Relaxed structures: P42/mnm RuIn3(101) on P-4m2 AlInAs2(100) [zincblende (110)]

1 cell of RuIn3(101) on 3 of AlInAs2(100), with [010] along [011]; the film is strained by +2.9% and +0.5% in the plane and −1.0% along its normal. The learned potential PET-MAD placed the film on the substrate, for up to three pairs of terminations. DFT then relaxed up to 6 Å on each side of the interface, with the rest of the substrate held and the rest of the film rigid, and the same atoms of each slab alone.

The interface (18 Al, 36 As, 78 In and 20 Ru atoms), relaxed in r2SCAN+rVV10:
152
Lattice="4.1398 5.8982 0 -8.2796 5.8982 0 0 0 64" pbc="T T F"
As -2.072 4.077 7.598
As 2.068 4.076 7.598
As -2.072 9.975 7.598
In -4.142 5.458 8.252
In -0.002 5.458 8.252
In -4.142 11.356 8.252
As 0.001 1.599 9.844
Al -2.068 2.947 9.779
As -4.139 7.498 9.844
As 0.001 7.498 9.844
Al -6.208 8.846 9.779
Al -2.068 8.846 9.779
As -2.066 4.267 11.901
As 2.074 4.267 11.901
In -4.136 5.884 11.939
In 0.004 5.884 11.939
As -2.066 10.165 11.901
In -4.136 11.782 11.939
As 0 1.601 13.985
Al -2.07 2.949 13.985
Al 2.07 2.949 13.985
As -4.14 7.499 13.985
As 0 7.499 13.985
Al -2.07 8.847 13.985
In 0 0 16.055
As -2.07 4.297 16.055
As 2.07 4.297 16.055
In -4.14 5.898 16.055
In 0 5.898 16.055
As -2.07 10.195 16.055
As 0 1.601 18.125
Al -2.07 2.949 18.125
Al 2.07 2.949 18.125
As -4.14 7.499 18.125
As 0 7.499 18.125
Al -2.07 8.847 18.125
In 0 0 20.194
As -2.07 4.297 20.194
As 2.07 4.297 20.194
In -4.14 5.898 20.194
In 0 5.898 20.194
As -2.07 10.195 20.194
As 0 1.601 22.264
Al -2.07 2.949 22.264
Al 2.07 2.949 22.264
As -4.14 7.499 22.264
As 0 7.499 22.264
Al -2.07 8.847 22.264
In 0 0 24.334
As -2.07 4.297 24.334
As 2.07 4.297 24.334
In -4.14 5.898 24.334
In 0 5.898 24.334
As -2.07 10.195 24.334
As -0.012 1.608 26.398
Al 2.06 2.942 26.384
Al -2.071 2.971 26.398
As 0.012 7.486 26.443
Al -2.067 8.804 26.354
As -4.149 7.47 26.456
As 2.04 4.397 28.39
In -8.186 5.833 28.4
As -2.022 10.143 28.38
As -2.049 4.306 28.474
In -4.171 5.926 28.613
In -0.009 6.041 28.664
Al 1.895 2.895 30.26
Al -1.933 2.804 30.453
As 0.058 1.279 30.621
Al -2.216 9.07 30.575
As -4.213 7.549 30.767
As -0.272 7.55 30.956
In -2.257 5.669 31.755
Ru -6.221 7.716 32.407
In -5.794 5.006 32.523
Ru -2.981 3.282 32.572
In -0.329 2.955 32.965
In 2.522 4.112 33.593
In -1.077 8.414 33.911
In 1.69 7.114 34.127
In -4.204 7.415 34.083
In -7.471 6.443 34.646
In -2.64 4.733 34.769
Ru 2.578 5.401 35.883
Ru -2.321 7.254 35.914
In -0.085 5.613 36.276
In -3.39 9.75 36.252
In 1.779 2.923 36.626
In -0.255 8.804 36.831
In -1.233 2.075 37.01
In -4.639 6.128 37.059
Ru -2.376 4.511 37.431
Ru -7.299 6.377 37.439
In 2.797 5.292 38.627
In -2.127 7.116 38.622
In -0.372 4.483 39.174
In -2.445 10.382 39.173
In -3.538 3.666 39.71
In -6.889 7.737 39.714
Ru 1.64 4.447 40.902
Ru -1.719 8.478 40.895
In 0.537 6.862 41.267
In -4.378 8.69 41.253
In -2.526 6.012 41.669
In 3.688 6.009 41.672
In -0.656 3.318 42.079
In -5.578 5.157 42.072
Ru -3.316 3.54 42.437
Ru -6.673 7.572 42.429
In 1.856 4.279 43.62
In -1.5 8.353 43.625
In -4.669 7.545 44.172
In 1.537 7.545 44.17
In 0.444 0.829 44.708
In -2.906 4.899 44.712
Ru 2.264 5.641 45.893
Ru -2.657 7.508 45.9
In -0.396 5.853 46.251
In -3.76 9.923 46.265
In 1.457 3.175 46.667
In -0.608 9.07 46.67
In -1.595 2.32 47.071
In -4.953 6.38 47.077
Ru -2.69 4.735 47.427
Ru -7.613 6.601 47.435
In 2.483 5.516 48.623
In -2.441 7.34 48.618
In -0.686 4.707 49.17
In -2.76 10.606 49.169
In 1.077 2.062 49.71
In -3.853 3.89 49.706
Ru 1.326 4.671 50.898
Ru -2.033 8.702 50.891
In 0.265 7.113 51.305
In -4.685 8.937 51.27
In -2.82 6.246 51.648
In 3.348 6.239 51.634
In -0.952 3.549 52.071
In -5.87 5.379 52.058
Ru 1.293 1.893 52.416
Ru -3.595 3.801 52.411
In -1.794 8.554 53.534
In 1.567 4.43 53.653
In -2.766 2.128 54.303
In -5.097 7.616 54.264
In 0.1 0.936 54.57
In -3.285 5.223 54.729
Ru 2.091 5.915 55.652
Ru -2.861 7.708 55.698
In -0.538 6.248 55.953
In -4.388 9.919 56.118
In -1.067 9.514 56.405

The strained slab of P42/mnm RuIn3(101) alone (60 In and 20 Ru atoms), relaxed in r2SCAN+rVV10:
80
Lattice="4.1398 5.8982 0 -8.2796 5.8982 0 0 0 38.4" pbc="T T F"
In -1.958 5.768 6.94
In -0.427 2.746 7.295
In -5.185 5.153 7.557
Ru -2.99 3.463 7.653
Ru -6.328 7.563 7.688
In -1.051 8.108 8.553
In 2.209 4.033 8.728
In -4.07 7.594 9.017
In 1.758 7.211 9.114
In -7.533 6.532 9.716
In -2.534 4.778 9.824
Ru 2.604 5.472 10.912
Ru -2.266 7.368 10.925
In -0.04 5.747 11.34
In -3.4 9.791 11.317
In 1.825 2.999 11.736
In -0.241 8.937 11.699
In -4.581 6.239 12.038
In -1.23 2.147 12.072
Ru -2.331 4.589 12.461
Ru -7.253 6.455 12.469
In 2.842 5.37 13.657
In -2.082 7.193 13.652
In -0.326 4.561 14.204
In -2.4 10.459 14.202
In -3.493 3.744 14.739
In -6.844 7.814 14.744
Ru 1.686 4.525 15.932
Ru -1.673 8.556 15.925
In 0.582 6.94 16.297
In -4.333 8.768 16.283
In -2.48 6.09 16.699
In 3.734 6.087 16.702
In -0.611 3.396 17.109
In -5.533 5.235 17.102
Ru -3.271 3.618 17.467
Ru -6.628 7.65 17.459
In 1.901 4.356 18.65
In -1.455 8.431 18.655
In -4.623 7.622 19.202
In 1.583 7.622 19.2
In 0.489 0.907 19.737
In -2.861 4.977 19.742
Ru 2.309 5.718 20.923
Ru -2.611 7.586 20.93
In -0.35 5.931 21.281
In -3.714 10.001 21.295
In 1.502 3.252 21.697
In -0.563 9.148 21.7
In -1.55 2.397 22.1
In -4.908 6.457 22.107
Ru -2.645 4.813 22.457
Ru -7.567 6.678 22.465
In -2.396 7.417 23.648
In 2.528 5.594 23.653
In -0.641 4.785 24.2
In -2.714 10.683 24.198
In 1.122 2.14 24.74
In -3.807 3.968 24.735
Ru 1.371 4.749 25.928
Ru -1.987 8.78 25.921
In 0.311 7.191 26.335
In -4.64 9.014 26.3
In -2.774 6.323 26.678
In 3.393 6.317 26.663
In -0.907 3.626 27.101
In -5.825 5.457 27.088
Ru 1.338 1.97 27.446
Ru -3.55 3.878 27.441
In -1.749 8.631 28.564
In 1.612 4.508 28.683
In -2.721 2.205 29.333
In -5.051 7.694 29.294
In 0.145 1.013 29.599
In -3.239 5.3 29.759
Ru 2.136 5.993 30.681
Ru -2.816 7.786 30.728
In -0.493 6.325 30.983
In -4.342 9.997 31.147
In -5.161 3.693 31.435

The interface (18 Al, 36 As, 78 In and 20 Ru atoms), relaxed in r2SCAN+rVV10:
152
Lattice="4.1398 5.8982 0 -8.2796 5.8982 0 0 0 64" pbc="T T F"
As -0.004 1.471 7.309
As -4.144 7.369 7.309
As -0.004 7.369 7.309
Al -2.074 2.555 8.052
Al -6.213 8.454 8.052
Al -2.074 8.454 8.052
In 0.002 0.035 9.54
In -4.138 5.933 9.54
In 0.002 5.933 9.54
As -2.07 4.321 9.719
As 2.07 4.321 9.719
As -2.069 10.219 9.719
As 0 1.577 11.706
As -4.14 7.475 11.706
As 0 7.475 11.706
Al -2.07 2.933 11.761
Al -6.21 8.831 11.761
Al -2.07 8.831 11.761
In 0 0 13.804
As -2.07 4.297 13.804
As 2.07 4.297 13.804
In -4.14 5.898 13.804
In 0 5.898 13.804
As -2.07 10.195 13.804
As 0 1.601 15.874
Al -2.07 2.949 15.874
Al 2.07 2.949 15.874
As -4.14 7.499 15.874
As 0 7.499 15.874
Al -2.07 8.847 15.874
In 0 0 17.944
As -2.07 4.297 17.944
As 2.07 4.297 17.944
In -4.14 5.898 17.944
In 0 5.898 17.944
As -2.07 10.195 17.944
As 0 1.601 20.014
Al -2.07 2.949 20.014
Al 2.07 2.949 20.014
As -4.14 7.499 20.014
As 0 7.499 20.014
Al -2.07 8.847 20.014
In 0 0 22.084
As -2.07 4.297 22.084
As 2.07 4.297 22.084
In -4.14 5.898 22.084
In 0 5.898 22.084
As -2.07 10.195 22.084
As 0 1.601 24.153
Al -2.07 2.949 24.153
Al 2.07 2.949 24.153
As -4.14 7.499 24.153
As 0 7.499 24.153
Al -2.07 8.847 24.153
As -2.054 4.377 26.108
As 2.089 4.279 26.225
In 0.038 5.907 26.209
As -2.115 10.207 26.212
In -0.007 0.037 26.288
In -4.171 5.926 26.304
As -0.005 7.781 28.05
Al -1.943 3.02 28.114
Al -6.153 8.773 28.261
Al -2.258 8.83 28.252
As 0.025 1.538 28.498
As -4.181 7.29 28.55
As -1.899 4.473 30.045
In 0.1 6.196 30.035
As 2.145 4.406 30.194
As -2.216 10.081 30.397
In -4.134 5.587 30.951
In 0.046 0.117 31.064
In 0.085 3.171 31.25
In -3.075 8.325 32.214
In 1.363 6.967 32.351
Ru -0.337 1.852 33.414
Ru -3.686 6.073 33.526
In -2.427 3.748 33.721
In -5.924 7.577 33.653
In -5.668 4.418 34.058
In 0.59 4.337 34.203
In 3.634 5.213 34.398
In -1.299 6.989 34.552
Ru -3.533 8.739 34.892
Ru 1.364 6.824 34.983
In -0.502 2.016 36.131
In -3.864 6.199 36.167
In -3.542 2.873 36.611
In -5.577 8.793 36.603
In 0.925 5.442 37.199
In -2.41 9.578 37.16
Ru 0.681 2.883 38.373
Ru -4.24 4.75 38.366
In -1.58 4.538 38.724
In -6.495 6.366 38.738
In -1.367 1.321 39.143
In -3.433 7.216 39.14
In -0.38 8.071 39.543
In -5.302 9.91 39.55
Ru 0.715 5.656 39.9
Ru -2.642 9.688 39.908
In 0.466 3.051 41.091
In -4.458 4.875 41.096
In -7.496 5.684 41.641
In -1.29 5.684 41.643
In 1.877 6.501 42.178
In -3.052 8.329 42.183
Ru 0.057 1.689 43.364
Ru -3.302 5.72 43.371
In -2.199 3.305 43.736
In -5.563 7.375 43.722
In -5.35 4.158 44.141
In 0.864 4.155 44.138
In -1.005 6.849 44.548
In -4.363 10.908 44.541
Ru 1.655 6.627 44.906
Ru -3.268 8.493 44.898
In -0.161 1.814 46.093
In -3.517 5.888 46.089
In -3.199 2.623 46.639
In -5.272 8.521 46.641
In 1.245 5.268 47.181
In -2.105 9.338 47.176
Ru 0.995 2.659 48.369
Ru -3.925 4.526 48.362
In -1.266 4.314 48.72
In -6.181 6.142 48.733
In -1.053 1.097 49.139
In -3.118 6.992 49.136
In -0.066 7.847 49.539
In -4.988 9.686 49.546
Ru 1.029 5.432 49.896
Ru -2.328 9.464 49.904
In 0.78 2.827 51.087
In -4.144 4.651 51.092
In -0.986 5.464 51.619
In -7.142 5.44 51.683
In -2.714 8.13 52.128
In 2.197 6.278 52.151
Ru 0.339 1.457 53.332
Ru -3.015 5.506 53.301
In -1.95 3.096 53.644
In 1.266 3.893 53.868
In -5.23 7.148 53.864
In -4.988 4.032 54.378
In -0.832 6.494 54.596
In -4.019 10.671 54.624
Ru -2.866 8.29 54.656
Ru 1.926 6.312 54.907
In -0.181 1.93 55.983
In -3.347 2.403 56.531
In 1.155 4.548 56.74

The strained slab of P42/mnm RuIn3(101) alone (60 In and 20 Ru atoms), relaxed in r2SCAN+rVV10:
80
Lattice="4.1398 5.8982 0 -8.2796 5.8982 0 0 0 38.4" pbc="T T F"
In 0.276 3.942 6.636
In -2.311 5.698 6.669
In 1.939 6.461 7.293
In -6.032 7.631 8.445
Ru -0.369 2.12 8.512
In -2.697 3.562 8.811
Ru -3.775 6.225 8.758
In -5.814 4.415 8.973
In -1.278 7.191 9.4
In 0.444 4.457 9.531
In 3.714 5.317 9.495
Ru -3.637 8.558 9.888
Ru 1.289 6.9 10.007
In -0.566 2.041 11.207
In -3.902 6.148 11.31
In -5.659 8.784 11.618
In -3.592 2.846 11.741
In -2.49 9.583 12.19
In 0.917 5.519 12.299
Ru -4.283 4.751 13.445
Ru 0.638 2.884 13.452
In -1.623 4.539 13.803
In -6.538 6.367 13.816
In -1.41 1.322 14.222
In -3.475 7.217 14.219
In -0.423 8.072 14.622
In -5.345 9.911 14.629
Ru 0.672 5.657 14.979
Ru -2.685 9.689 14.987
In 0.423 3.052 16.17
In -4.501 4.876 16.174
In -7.539 5.685 16.72
In -1.333 5.685 16.722
In 1.834 6.502 17.257
In -3.095 8.33 17.262
Ru 0.014 1.69 18.443
Ru -3.344 5.721 18.45
In -2.241 3.306 18.814
In -5.606 7.376 18.801
In -5.393 4.159 19.22
In 0.822 4.156 19.217
In -1.048 6.85 19.627
In -4.406 10.909 19.62
Ru 1.612 6.628 19.985
Ru -3.311 8.494 19.977
In -0.204 1.815 21.172
In -3.56 5.89 21.168
In -3.242 2.624 21.718
In -5.315 8.522 21.72
In 1.202 5.269 22.26
In -2.148 9.339 22.255
Ru 0.952 2.66 23.448
Ru -3.968 4.527 23.441
In -1.309 4.315 23.799
In -6.224 6.143 23.812
In -1.096 1.098 24.218
In -3.161 6.993 24.215
In -0.109 7.848 24.618
In -5.031 9.687 24.625
Ru 0.986 5.433 24.975
Ru -2.371 9.466 24.983
In 0.737 2.829 26.166
In -4.187 4.652 26.17
In -1.028 5.465 26.698
In -7.185 5.442 26.762
In 2.155 6.279 27.23
In -2.757 8.131 27.207
Ru 0.296 1.458 28.411
Ru -3.058 5.507 28.38
In -1.992 3.098 28.723
In 1.223 3.894 28.947
In -5.273 7.149 28.943
In -5.03 4.033 29.456
In -0.875 6.495 29.675
Ru -2.909 8.291 29.735
In -4.061 10.672 29.703
Ru 1.883 6.313 29.986
In -0.224 1.931 31.062
In 0.749 8.302 31.61
In 1.112 4.55 31.819

The interface (18 Al, 36 As, 78 In and 20 Ru atoms), relaxed in r2SCAN+rVV10:
152
Lattice="4.1398 5.8982 0 -8.2796 5.8982 0 0 0 64" pbc="T T F"
As -0.004 1.471 7.534
As -4.144 7.369 7.534
As -0.004 7.369 7.534
Al -2.074 2.555 8.277
Al -6.213 8.454 8.277
Al -2.074 8.454 8.277
In 0.002 0.035 9.766
In -4.138 5.933 9.766
In 0.002 5.933 9.766
As -2.07 4.321 9.945
As 2.07 4.321 9.945
As -2.069 10.219 9.945
As 0 1.577 11.931
As -4.14 7.475 11.931
As 0 7.475 11.931
Al -2.07 2.933 11.987
Al -6.21 8.831 11.987
Al -2.07 8.831 11.987
In 0 0 14.03
As -2.07 4.297 14.03
As 2.07 4.297 14.03
In -4.14 5.898 14.03
In 0 5.898 14.03
As -2.07 10.195 14.03
As 0 1.601 16.1
Al -2.07 2.949 16.1
Al 2.07 2.949 16.1
As -4.14 7.499 16.1
As 0 7.499 16.1
Al -2.07 8.847 16.1
In 0 0 18.169
As -2.07 4.297 18.169
As 2.07 4.297 18.169
In -4.14 5.898 18.169
In 0 5.898 18.169
As -2.07 10.195 18.169
As 0 1.601 20.239
Al -2.07 2.949 20.239
Al 2.07 2.949 20.239
As -4.14 7.499 20.239
As 0 7.499 20.239
Al -2.07 8.847 20.239
In 0 0 22.309
As -2.07 4.297 22.309
As 2.07 4.297 22.309
In -4.14 5.898 22.309
In 0 5.898 22.309
As -2.07 10.195 22.309
As 0 1.601 24.379
Al -2.07 2.949 24.379
Al 2.07 2.949 24.379
As -4.14 7.499 24.379
As 0 7.499 24.379
Al -2.07 8.847 24.379
As 2.024 4.385 26.343
As -2.089 4.255 26.433
In -0.002 0.017 26.465
In -4.14 5.866 26.464
In -0.08 5.921 26.467
As -2.08 10.191 26.497
Al 2.096 3.001 28.324
Al -2.098 2.911 28.503
As -4.162 7.531 28.498
As 0.026 1.611 28.553
As -0.024 7.441 28.595
Al -2.077 8.817 28.57
As -2.337 4.682 30.168
As 2.215 4.257 30.41
In -8.068 5.793 30.583
In 0.058 5.844 30.763
In -4.683 7.6 31.116
As -2.21 9.488 31.094
In -2.331 2.107 31.776
In 0.771 2.633 32.285
In -4.003 4.778 32.287
Ru -6.343 6.06 32.581
Ru -1.299 4.376 32.656
In 0.758 5.495 33.84
In -2.503 9.634 33.888
In -0.223 0.228 34.097
In -2.134 6.429 34.08
In -1.824 2.97 34.831
In -5.2 7.021 34.787
Ru 2.068 6.252 35.972
Ru -2.854 8.118 35.971
In -0.186 7.876 36.351
In -5.114 9.703 36.359
In 0.02 4.675 36.83
In -6.193 4.681 36.869
In 0.22 1.49 37.109
In -3.131 5.555 37.093
Ru -2.036 3.114 37.515
Ru -5.394 7.147 37.523
In 1.854 6.408 38.706
In -3.07 8.231 38.71
In -4.041 3.142 39.258
In 2.173 3.142 39.256
In -0.874 3.959 39.793
In -5.803 5.787 39.798
Ru 1.446 5.046 40.979
Ru -1.913 9.077 40.986
In -4.174 10.732 41.337
In -0.81 6.662 41.35
In -1.887 1.614 41.752
In -3.961 7.514 41.756
In 1.165 2.469 42.156
In -3.756 4.307 42.163
Ru -1.097 4.086 42.521
Ru -6.019 5.951 42.513
In 1.227 5.17 43.708
In -2.129 9.245 43.703
In -8.024 5.979 44.255
In -1.81 5.979 44.254
In -1.506 2.726 44.796
In -4.857 6.796 44.791
Ru 2.384 6.016 45.983
Ru -2.537 7.883 45.977
In 0.123 7.671 46.335
In -4.793 9.499 46.348
In -5.87 4.451 46.75
In 0.336 4.454 46.754
In 0.54 1.246 47.161
In -2.817 5.306 47.154
Ru -1.722 2.89 47.511
Ru -5.079 6.923 47.519
In 2.168 6.184 48.702
In -2.756 8.008 48.706
In -3.727 2.918 49.254
In -5.793 8.817 49.252
In -0.56 3.735 49.789
In -5.489 5.564 49.794
Ru 1.76 4.822 50.975
Ru -1.599 8.853 50.981
In -0.538 6.411 51.389
In -3.868 10.486 51.354
In -1.593 1.38 51.732
In -3.62 7.285 51.717
In 1.457 2.246 52.142
In -3.461 4.077 52.154
Ru -0.818 3.825 52.495
Ru -5.706 5.733 52.5
In 1.521 4.97 53.617
In -1.839 9.094 53.737
In -7.595 5.907 54.347
In -1.647 5.498 54.387
In -4.513 6.69 54.653
In -1.128 2.403 54.812
Ru -2.364 7.609 55.735
Ru 2.588 5.816 55.782
In 0.265 7.276 56.036
In -4.165 9.503 56.201
In 0.794 4.011 56.489
